Relaxed surfaces of Zr4SiC2 (P63/mmc)

Miller indices refer to the conventional cell with roughly a = 3.3 Å, c = 23.8 Å. A slab's termination, or an adsorbate's site, needn't be the most stable one. Unless it was free, the lattice is the bulk crystal's, which may come from another functional.

A (0001) slab (4 C, 2 Si and 8 Zr atoms), relaxed in RPBE:
14
Lattice="3.34 0 0 -1.67 2.8925 0 0 0 36.6973" pbc="T T F"
Zr 0 1.928 7.52
C 1.67 0.964 8.754
Zr 0 0 10.06
Si 0 1.928 12.197
Zr 0 0 14.34
C 1.67 0.964 15.624
Zr 0 1.928 16.897
Zr 1.67 0.964 19.8
C 0 1.928 21.073
Zr 0 0 22.357
Si 1.67 0.964 24.5
Zr 0 0 26.637
C 0 1.928 27.944
Zr 1.67 0.964 29.178

A (0001) slab with H added as an adsorbate (16 C, 1 H, 8 Si and 32 Zr atoms), relaxed in RPBE with the first 28 atoms held:
57
Lattice="6.6799 0 0 -3.34 5.785 0 0 0 36.6973" pbc="T T F"
Zr 0 1.928 6.27
Zr 3.34 1.928 6.27
Zr -1.67 4.821 6.27
Zr 1.67 4.821 6.27
C 1.67 0.964 7.504
C 5.01 0.964 7.504
C 0 3.857 7.504
C 3.34 3.857 7.504
Zr 0 0 8.81
Zr 3.34 0 8.81
Zr -1.67 2.892 8.81
Zr 1.67 2.892 8.81
Si 0 1.928 10.947
Si 3.34 1.928 10.947
Si -1.67 4.821 10.947
Si 1.67 4.821 10.947
Zr 0 0 13.09
Zr 3.34 0 13.09
Zr -1.67 2.892 13.09
Zr 1.67 2.892 13.09
C 1.67 0.964 14.374
C 5.01 0.964 14.374
C 0 3.857 14.374
C 3.34 3.857 14.374
Zr 0 1.928 15.647
Zr 3.34 1.928 15.647
Zr -1.67 4.821 15.647
Zr 1.67 4.821 15.647
Zr 1.668 0.963 18.545
Zr 5.012 0.963 18.545
Zr 0 3.857 18.541
Zr 3.34 3.859 18.545
C 0 1.927 19.818
C 3.34 1.928 19.815
C -1.671 4.821 19.818
C 1.671 4.821 19.818
Zr 0 0 21.114
Zr 3.34 -0.001 21.103
Zr -1.67 2.893 21.103
Zr 1.67 2.893 21.103
Si 1.687 0.974 23.248
Si 4.993 0.974 23.248
Si 3.34 3.838 23.248
Si 0 3.857 23.249
Zr 0 0 25.379
Zr 3.34 0.007 25.393
Zr 1.676 2.889 25.393
Zr 5.004 2.889 25.393
C 0 1.929 26.698
C 3.34 1.928 26.687
C -1.67 4.821 26.698
C 1.67 4.821 26.698
Zr 1.664 0.961 27.932
Zr 5.016 0.961 27.932
Zr 0 3.857 27.926
Zr 3.34 3.864 27.932
H 0 0 28.94

A (0001) slab with H added as an adsorbate (16 C, 1 H, 8 Si and 32 Zr atoms), relaxed in RPBE with the first 28 atoms held:
57
Lattice="6.6799 0 0 -3.34 5.785 0 0 0 36.6973" pbc="T T F"
Zr 0 1.928 6.27
Zr 3.34 1.928 6.27
Zr -1.67 4.821 6.27
Zr 1.67 4.821 6.27
C 1.67 0.964 7.504
C 5.01 0.964 7.504
C 0 3.857 7.504
C 3.34 3.857 7.504
Zr 0 0 8.81
Zr 3.34 0 8.81
Zr -1.67 2.892 8.81
Zr 1.67 2.892 8.81
Si 0 1.928 10.947
Si 3.34 1.928 10.947
Si -1.67 4.821 10.947
Si 1.67 4.821 10.947
Zr 0 0 13.09
Zr 3.34 0 13.09
Zr -1.67 2.892 13.09
Zr 1.67 2.892 13.09
C 1.67 0.964 14.374
C 5.01 0.964 14.374
C 0 3.857 14.374
C 3.34 3.857 14.374
Zr 0 1.928 15.647
Zr 3.34 1.928 15.647
Zr -1.67 4.821 15.647
Zr 1.67 4.821 15.647
Zr 1.666 0.966 18.541
Zr 5.014 0.966 18.541
Zr 0 3.852 18.541
Zr 3.34 3.857 18.546
C 0 1.928 19.829
C 3.34 1.934 19.813
C -1.675 4.818 19.813
C 1.675 4.818 19.813
Zr 0 0.002 21.112
Zr 3.34 0 21.082
Zr -1.668 2.892 21.112
Zr 1.668 2.892 21.112
Si 1.732 0.928 23.249
Si 4.948 0.928 23.249
Si 0 3.928 23.249
Si 3.34 3.857 23.239
Zr 3.34 0 25.423
Zr 1.674 2.895 25.37
Zr 5.006 2.895 25.37
Zr 3.34 5.78 25.37
C 0 1.928 26.6
C 3.34 1.929 26.714
C -1.67 4.821 26.714
C 1.67 4.821 26.714
Zr 1.616 0.995 27.939
Zr 5.064 0.995 27.939
Zr 0 3.795 27.939
Zr 3.34 3.857 27.917
H 0 1.928 29.141

A (0001) slab with N added as an adsorbate (16 C, 1 N, 8 Si and 32 Zr atoms), relaxed in RPBE with the first 28 atoms held:
57
Lattice="6.6799 0 0 -3.34 5.785 0 0 0 36.6973" pbc="T T F"
Zr 0 1.928 6.27
Zr 3.34 1.928 6.27
Zr -1.67 4.821 6.27
Zr 1.67 4.821 6.27
C 1.67 0.964 7.504
C 5.01 0.964 7.504
C 0 3.857 7.504
C 3.34 3.857 7.504
Zr 0 0 8.81
Zr 3.34 0 8.81
Zr -1.67 2.892 8.81
Zr 1.67 2.892 8.81
Si 0 1.928 10.947
Si 3.34 1.928 10.947
Si -1.67 4.821 10.947
Si 1.67 4.821 10.947
Zr 0 0 13.09
Zr 3.34 0 13.09
Zr -1.67 2.892 13.09
Zr 1.67 2.892 13.09
C 1.67 0.964 14.374
C 5.01 0.964 14.374
C 0 3.857 14.374
C 3.34 3.857 14.374
Zr 0 1.928 15.647
Zr 3.34 1.928 15.647
Zr -1.67 4.821 15.647
Zr 1.67 4.821 15.647
Zr 1.664 0.961 18.546
Zr 5.015 0.961 18.546
Zr 0 3.857 18.543
Zr 3.34 3.863 18.546
C 0 1.92 19.823
C 3.34 1.928 19.804
C -1.677 4.825 19.823
C 1.677 4.825 19.823
Zr 0 0 21.14
Zr -1.669 2.893 21.091
Zr 1.669 2.893 21.091
Zr 0 5.784 21.091
Si 1.758 1.015 23.245
Si 4.922 1.015 23.245
Si 3.34 3.755 23.245
Si 0 3.857 23.258
Zr 0 0 25.301
Zr 3.34 0.014 25.395
Zr 1.682 2.886 25.395
Zr 4.998 2.886 25.395
C 0 1.925 26.662
C 3.34 1.928 26.693
C -1.673 4.822 26.662
C 1.673 4.822 26.662
Zr 0 3.857 27.9
Zr 1.582 0.913 28.013
Zr 5.098 0.913 28.013
Zr 3.34 3.958 28.013
N 0 0 29.045

A (0001) slab (16 C, 8 Si and 32 Zr atoms), relaxed in RPBE with the first 28 atoms held:
56
Lattice="6.6799 0 0 -3.34 5.785 0 0 0 36.6973" pbc="T T F"
Zr 0 1.928 6.27
Zr 3.34 1.928 6.27
Zr -1.67 4.821 6.27
Zr 1.67 4.821 6.27
C 1.67 0.964 7.504
C 5.01 0.964 7.504
C 0 3.857 7.504
C 3.34 3.857 7.504
Zr 0 0 8.81
Zr 3.34 0 8.81
Zr -1.67 2.892 8.81
Zr 1.67 2.892 8.81
Si 0 1.928 10.947
Si 3.34 1.928 10.947
Si -1.67 4.821 10.947
Si 1.67 4.821 10.947
Zr 0 0 13.09
Zr 3.34 0 13.09
Zr -1.67 2.892 13.09
Zr 1.67 2.892 13.09
C 1.67 0.964 14.374
C 5.01 0.964 14.374
C 0 3.857 14.374
C 3.34 3.857 14.374
Zr 0 1.928 15.647
Zr 3.34 1.928 15.647
Zr -1.67 4.821 15.647
Zr 1.67 4.821 15.647
Zr 1.67 0.964 18.542
Zr 5.01 0.964 18.542
Zr 0 3.857 18.542
Zr 3.34 3.857 18.542
C 0 1.927 19.817
C 3.34 1.928 19.815
C -1.671 4.821 19.817
C 1.671 4.821 19.817
Zr 0 0 21.108
Zr -1.669 2.893 21.102
Zr 1.669 2.893 21.102
Zr 0 5.784 21.102
Si 1.686 0.973 23.249
Si 4.994 0.973 23.249
Si 3.34 3.839 23.249
Si 0 3.857 23.25
Zr 0 0 25.387
Zr 3.34 0 25.395
Zr -1.67 2.892 25.395
Zr 1.67 2.892 25.395
C 0 1.926 26.697
C 3.34 1.928 26.704
C -1.672 4.822 26.697
C 1.672 4.822 26.697
Zr 1.668 0.963 27.935
Zr 5.012 0.963 27.935
Zr 0 3.857 27.933
Zr 3.34 3.859 27.935
